Relaxed crystal structures

BiAl(BO3)2 (R-3), relaxed in r2SCANh:
{"group": "R-3", "cell": {"a": 4.762, "c": 15.451}, "sites": [["Bi", "3a", 0, 0, 0], ["Al", "3b", 0, 0, 0.5], ["B", "6c", 0, 0, 0.236], ["O", "18f", 0.0219, 0.4104, 0.9056]]}

BiAl(BO3)2 (C2/c), relaxed in r2SCAN:
{"group": "C2/c", "cell": {"a": 8.91, "b": 8.464, "c": 4.983, "beta": 105.57}, "sites": [["Bi", "4e", 0, 0.3207, 0.25], ["Al", "4e", 0, 0.9011, 0.25], ["B", "8f", 0.2834, 0.0902, 0.207], ["O", "8f", 0.1142, 0.074, 0.1273], ["O", "8f", 0.3527, 0.2425, 0.2889], ["O", "8f", 0.3445, 0.019, -0.021]]}
